Relaxed structures: Al

A uniaxial stress strained pure Al along [0001]. Positive strain is tensile. The atoms and the rest of the lattice relaxed, so that the only stress is the imposed one.

Al (P63/mmc), -1.6% uniaxial strain along [0001], relaxed in OFR2 (VASP) (doubtful: the k-mesh, or the interpolation on it, may be too coarse):
{"group": "P6_3/mmc", "cell": {"a": 2.824, "c": 4.557}, "sites": [["Al", "2c", "1/3", "2/3", 0.25]]}

Al (P63/mmc), -1.6% uniaxial strain along [0001], relaxed in r2SCAN+D3(BJ) (VASP) (doubtful: the k-mesh, or the interpolation on it, may be too coarse):
{"group": "P6_3/mmc", "cell": {"a": 2.808, "c": 4.527}, "sites": [["Al", "2c", "1/3", "2/3", 0.25]]}

Al (P63/mmc), -0.8% uniaxial strain along [0001], relaxed in OFR2 (VASP) (doubtful: the k-mesh, or the interpolation on it, may be too coarse):
{"group": "P6_3/mmc", "cell": {"a": 2.821, "c": 4.594}, "sites": [["Al", "2c", "1/3", "2/3", 0.25]]}

Al (P63/mmc), -0.8% uniaxial strain along [0001], relaxed in r2SCAN+D3(BJ) (VASP) (doubtful: the k-mesh, or the interpolation on it, may be too coarse):
{"group": "P6_3/mmc", "cell": {"a": 2.805, "c": 4.564}, "sites": [["Al", "2c", "1/3", "2/3", 0.25]]}

Al (P63/mmc), +0.8% uniaxial strain along [0001], relaxed in OFR2 (VASP) (doubtful: the k-mesh, or the interpolation on it, may be too coarse):
{"group": "P6_3/mmc", "cell": {"a": 2.817, "c": 4.668}, "sites": [["Al", "2c", "1/3", "2/3", 0.25]]}

Al (P63/mmc), +0.8% uniaxial strain along [0001], relaxed in r2SCAN+D3(BJ) (VASP) (doubtful: the k-mesh, or the interpolation on it, may be too coarse):
{"group": "P6_3/mmc", "cell": {"a": 2.801, "c": 4.637}, "sites": [["Al", "2c", "1/3", "2/3", 0.25]]}

Al (P63/mmc), +1.6% uniaxial strain along [0001], relaxed in OFR2 (VASP) (doubtful: the k-mesh, or the interpolation on it, may be too coarse):
{"group": "P6_3/mmc", "cell": {"a": 2.813, "c": 4.705}, "sites": [["Al", "2c", "1/3", "2/3", 0.25]]}

Al (P63/mmc), +1.6% uniaxial strain along [0001], relaxed in r2SCAN+D3(BJ) (VASP) (doubtful: the k-mesh, or the interpolation on it, may be too coarse):
{"group": "P6_3/mmc", "cell": {"a": 2.796, "c": 4.674}, "sites": [["Al", "2c", "1/3", "2/3", 0.25]]}

Al (P63/mmc), +1.6% uniaxial strain along [0001], other dimensions held, relaxed in OFR2 (VASP) (doubtful: the k-mesh, or the interpolation on it, may be too coarse):
{"group": "P6_3/mmc", "cell": {"a": 2.819, "c": 4.705}, "sites": [["Al", "2c", "1/3", "2/3", 0.25]]}

Al (P63/mmc), +1.6% uniaxial strain along [0001], other dimensions held, relaxed in r2SCAN+D3(BJ) (VASP) (doubtful: the k-mesh, or the interpolation on it, may be too coarse):
{"group": "P6_3/mmc", "cell": {"a": 2.804, "c": 4.674}, "sites": [["Al", "2c", "1/3", "2/3", 0.25]]}
